Relaxed surfaces of Ti4Cu2O (Fd-3m)

Miller indices refer to the conventional cell with roughly a = 11.4 Å. A slab's termination, or an adsorbate's site, needn't be the most stable one. Unless it was free, the lattice is the bulk crystal's, which may come from another functional.

A (111) slab with Ti2O3 beyond the crystal's formula (38 Cu, 22 O and 78 Ti atoms, net moment 27.6 μB), relaxed in r2SCAN:
138
Lattice="8.0541 0 0 0 13.9501 0 0 0 31.6814" pbc="T T F"
Cu 4.795 7.419 7.38
Cu 7.286 7.419 7.38
Cu 6.041 9.575 7.367
Ti 2.014 1.21 9.035
Ti 4.591 2.66 9.046
Ti 7.49 2.66 9.046
Ti 6.041 5.231 8.956
Ti 0.522 9.589 8.955
Ti 3.505 9.589 8.955
Ti 2.014 12.104 9.046
O 6.041 1.184 9.255
O 4.043 4.633 9.255
O 8.038 4.633 9.255
Ti 6.041 8.147 9.27
O 2.014 8.174 9.279
O 0.031 11.616 9.261
O 3.996 11.616 9.261
Ti 2.014 4.149 9.639
Ti 0.569 6.644 9.617
Ti 3.458 6.644 9.617
Ti 6.041 11.118 9.602
Ti 4.588 13.629 9.653
Ti 7.493 13.629 9.653
Cu 0.724 1.907 11.117
Cu 3.303 1.907 11.117
Cu 2.014 13.628 11.097
Cu 6.041 6.592 11.203
Cu 4.701 8.911 11.206
Cu 7.38 8.911 11.206
Ti 6.041 1.795 11.314
Ti 4.584 4.333 11.293
Ti 7.497 4.333 11.293
Ti 2.014 8.781 11.284
Ti 0.55 11.3 11.299
Ti 3.477 11.3 11.299
Cu 2.014 5.797 11.721
Cu 6.041 12.792 11.714
Ti 0.004 0 12.52
Ti 4.024 0 12.52
Ti 2.014 3.474 12.532
Ti 0.012 6.967 12.542
Ti 4.015 6.967 12.542
Ti 6.041 10.478 12.546
O 6.041 3.479 12.56
O 2.014 10.471 12.559
Cu 2.014 1.155 13.392
Cu 6.041 8.137 13.388
Ti 4.562 2.628 13.817
Ti 7.519 2.628 13.817
Ti 6.041 5.188 13.821
Ti 0.536 9.615 13.824
Ti 3.491 9.615 13.824
Ti 2.014 12.174 13.818
Cu 6.041 0.395 13.923
Cu 0.663 5.021 13.925
Cu 3.364 5.021 13.925
Cu 2.014 7.38 13.931
Cu 4.683 12.015 13.929
Cu 7.398 12.015 13.929
Ti 0.536 0.311 15.459
Ti 3.492 0.311 15.459
Ti 2.014 2.868 15.459
Ti 4.563 7.282 15.454
Ti 7.518 7.282 15.454
Ti 6.041 9.846 15.456
O 0 2.325 15.841
O 4.027 2.325 15.841
Ti 2.014 5.81 15.84
O 6.041 5.812 15.84
O 0 9.3 15.841
O 4.027 9.3 15.841
O 2.014 12.788 15.842
Ti 6.041 12.79 15.842
Ti 6.041 1.782 16.223
Ti 4.563 4.339 16.223
Ti 7.519 4.339 16.223
Ti 2.014 8.754 16.226
Ti 0.536 11.318 16.227
Ti 3.491 11.318 16.227
Cu 2.014 4.255 17.759
Cu 0.656 6.585 17.753
Cu 3.371 6.585 17.753
Cu 6.041 11.22 17.75
Cu 4.69 13.579 17.756
Cu 7.391 13.579 17.756
Ti 0.535 2.022 17.865
Ti 3.492 2.022 17.865
Ti 6.041 6.426 17.863
Ti 4.563 8.985 17.858
Ti 7.518 8.985 17.858
Ti 2.014 13.412 17.861
Cu 6.041 3.495 18.29
Cu 2.014 10.463 18.293
O 2.014 1.171 19.121
Ti 6.041 1.176 19.15
Ti 2.014 8.122 19.135
O 6.041 8.129 19.122
Ti 4.039 11.633 19.139
Ti 8.042 11.633 19.139
Ti 4.031 4.65 19.161
Ti 8.051 4.65 19.161
Cu 2.014 5.808 19.968
Cu 6.041 12.803 19.961
Ti 0.557 0.317 20.388
Ti 3.47 0.317 20.388
Ti 2.014 2.855 20.368
Ti 4.578 7.3 20.383
Ti 7.504 7.3 20.383
Ti 6.041 9.82 20.397
Cu 0.674 9.689 20.475
Cu 3.353 9.689 20.475
Cu 2.014 12.008 20.478
Cu 4.751 2.743 20.565
Cu 7.33 2.743 20.565
Cu 6.041 4.972 20.584
Ti 6.041 0.501 22.043
Ti 0.561 4.971 22.028
Ti 3.466 4.971 22.028
Ti 2.014 7.482 22.08
Ti 4.596 11.956 22.065
Ti 7.485 11.956 22.065
O 0.016 0.017 22.426
O 4.011 0.017 22.426
O 2.014 3.466 22.427
O 4.058 6.984 22.42
O 8.023 6.984 22.42
O 6.041 10.426 22.403
Ti 2.014 10.453 22.411
Ti 0.564 1.99 22.636
Ti 3.463 1.99 22.636
Ti 6.041 3.44 22.647
Ti 6.041 6.496 22.635
Ti 4.549 9.011 22.727
Ti 7.532 9.011 22.727
Ti 2.014 13.369 22.725
Cu 2.014 9.025 24.315
Cu 0.768 11.182 24.302
Cu 3.259 11.182 24.302

A (111) slab with Cu2TiO2 beyond the crystal's formula (16 Cu, 9 O and 29 Ti atoms, net moment 7 μB), relaxed in r2SCAN:
54
Lattice="8.0541 0 0 -4.0271 6.9751 0 0 0 27.8523" pbc="T T F"
O -2.014 5.813 7.715
Cu 2.014 3.488 8.328
Cu 4.751 0.418 8.734
Cu 7.331 0.418 8.734
Ti 2.014 0.478 8.744
Cu 6.041 2.652 8.734
Ti -0.593 4.993 8.744
Ti 4.62 4.993 8.744
Ti 0.551 2.643 10.258
Ti 3.476 2.643 10.258
Ti 2.014 5.177 10.258
Ti 6.041 1.163 10.631
O 2.014 1.157 10.659
O -0.005 4.653 10.659
O 4.032 4.653 10.659
Ti -2.014 4.101 11.008
Ti -3.496 6.668 11.008
Ti -0.531 6.668 11.008
Cu -0.669 1.939 12.555
Cu 4.696 1.939 12.555
Cu 2.014 6.585 12.555
Ti 2.014 1.795 12.656
Ti 0.548 4.334 12.656
Ti 3.479 4.334 12.656
Cu -2.014 5.813 13.1
Ti 0 0 13.926
Ti 4.027 0 13.926
Ti -2.014 3.488 13.926
O 2.014 3.488 13.926
Cu 6.041 1.163 14.753
Ti 0.548 2.641 15.197
Ti 3.479 2.641 15.197
Ti 2.014 5.18 15.197
Cu 2.014 0.391 15.297
Cu -0.669 5.036 15.297
Cu 4.696 5.036 15.297
Ti 4.559 0.307 16.844
Ti 7.523 0.307 16.844
Ti 6.041 2.874 16.844
O -0.005 2.322 17.193
O 4.032 2.322 17.193
Ti -2.014 5.813 17.221
O 2.014 5.818 17.193
Ti 2.014 1.798 17.595
Ti 0.551 4.332 17.595
Ti 3.476 4.332 17.595
Ti -0.593 1.983 19.109
Ti 4.62 1.983 19.109
Cu -2.014 4.323 19.118
Ti 2.014 6.497 19.109
Cu -3.304 6.557 19.118
Cu -0.723 6.557 19.118
Cu 2.014 3.488 19.524
O 6.041 1.163 20.138

A (110) slab (24 Cu, 12 O and 48 Ti atoms, net moment 30.2 μB), relaxed in r2SCAN with the first 28 atoms held:
84
Lattice="8.0541 0 0 0 11.3902 0 0 0 25.4302" pbc="T T F"
Cu 2.014 5.227 11.377
Cu 6.041 6.164 11.377
Ti 4.564 1.424 11.502
Ti 7.517 1.424 11.502
Ti 0.537 9.966 11.502
Ti 3.49 9.966 11.502
Ti 2.014 2.848 12.04
O 6.041 2.848 12.04
O 2.014 8.543 12.04
Ti 6.041 8.543 12.04
Ti 4.564 4.271 12.577
Ti 7.517 4.271 12.577
Ti 0.537 7.119 12.577
Ti 3.49 7.119 12.577
Cu 2.014 0.469 12.702
Cu 6.041 10.922 12.702
Ti 0 0 14.053
Ti 4.027 0 14.053
Ti 6.041 2.184 14.053
Cu 0.663 2.379 14.053
Cu 3.364 2.379 14.053
Ti 2.014 5.031 14.053
O 0 5.695 14.053
O 4.027 5.695 14.053
Ti 6.041 6.359 14.053
Cu 4.69 9.011 14.053
Cu 7.392 9.011 14.053
Ti 2.014 9.206 14.053
Cu 2.014 0.431 7.518
Cu 6.041 10.959 7.518
Ti 4.539 4.271 7.673
Ti 7.543 4.271 7.673
Ti 0.512 7.12 7.673
Ti 3.516 7.12 7.673
Ti 2.014 2.848 7.842
Ti 6.041 8.543 7.842
O 6.041 2.828 7.979
O 2.014 8.563 7.979
Ti 4.56 1.465 8.591
Ti 7.521 1.465 8.591
Cu 2.014 5.192 8.574
Cu 6.041 6.198 8.574
Ti 0.533 9.925 8.591
Ti 3.494 9.925 8.591
O 0 0 10.024
O 4.027 0 10.024
Ti 2.014 0.641 10.002
Cu 0.725 3.295 9.979
Cu 3.302 3.295 9.979
Ti 0 5.695 10.008
Ti 4.027 5.695 10.008
Cu 4.752 8.095 9.979
Cu 7.329 8.095 9.979
Ti 6.041 10.749 10.002
Ti 6.041 3.495 10.052
Ti 2.014 7.895 10.052
Cu 2.014 0.463 15.363
Cu 6.041 10.927 15.363
Ti 4.534 4.276 15.55
Ti 7.547 4.276 15.55
Ti 0.507 7.114 15.55
Ti 3.52 7.114 15.55
O 6.041 2.864 16.032
O 2.014 8.526 16.032
Ti 2.014 2.811 16.116
Ti 6.041 8.579 16.116
Ti 4.563 1.438 16.624
Ti 7.518 1.438 16.624
Ti 0.536 9.953 16.624
Ti 3.491 9.953 16.624
Cu 2.014 5.259 16.722
Cu 6.041 6.132 16.722
O 0 0 17.915
O 4.027 0 17.915
Ti 2.014 0.575 17.968
Ti 6.041 3.549 17.966
Ti 2.014 7.842 17.966
Ti 6.041 10.815 17.968
Cu 0.752 3.284 18.104
Cu 3.275 3.284 18.104
Ti 0 5.695 18.085
Ti 4.027 5.695 18.085
Cu 4.779 8.106 18.104
Cu 7.302 8.106 18.104

A (100) slab (16 Cu, 8 O and 32 Ti atoms, net moment 23.5 μB), relaxed in r2SCAN with the first 21 atoms held:
56
Lattice="8.0541 0 0 0 8.0541 0 0 0 25.6217" pbc="T T F"
Cu 0.663 4.027 10.666
Cu 3.364 4.027 10.666
Ti 6.041 4.027 10.861
Ti 4.564 1.476 11.621
Ti 7.517 1.476 11.621
Ti 4.564 6.578 11.621
Ti 7.517 6.578 11.621
Ti 2.014 0 12.381
Cu 2.014 2.676 12.577
Cu 2.014 5.378 12.577
O 0 0 13.045
O 4.027 0 13.045
Ti 0 4.027 13.045
Ti 4.027 4.027 13.045
Cu 6.041 2.676 13.514
Cu 6.041 5.378 13.514
Ti 6.041 0 13.709
Ti 0.537 1.476 14.469
Ti 3.49 1.476 14.469
Ti 0.537 6.578 14.469
Ti 3.49 6.578 14.469
Ti 4.392 0 7.373
Ti 7.689 0 7.373
O 0.074 4.027 7.69
O 3.953 4.027 7.69
Cu 2.014 1.214 7.859
Cu 2.014 6.84 7.859
Ti 2.014 4.027 8.036
Ti 4.571 2.554 8.746
Ti 7.51 2.554 8.746
Ti 4.571 5.5 8.746
Ti 7.51 5.5 8.746
Ti 6.041 0 9.555
Cu 0.596 0 9.689
Cu 3.431 0 9.689
Ti 2.014 1.995 10.17
O 6.041 2.008 10.201
O 6.041 6.046 10.201
Ti 2.014 6.059 10.17
Ti 2.014 4.027 15.198
Cu 4.695 4.027 15.425
Cu 7.386 4.027 15.425
O 2.014 2.029 15.876
Ti 6.041 1.968 15.914
O 2.014 6.025 15.876
Ti 6.041 6.086 15.914
Ti 2.014 0 16.446
Cu 4.585 0 16.547
Cu 7.496 0 16.547
Ti 0.5 2.528 17.22
Ti 3.527 2.528 17.22
Ti 0.5 5.526 17.22
Ti 3.527 5.526 17.22
Ti 6.041 4.027 17.974
Cu 6.041 1.283 18.19
Cu 6.041 6.771 18.19
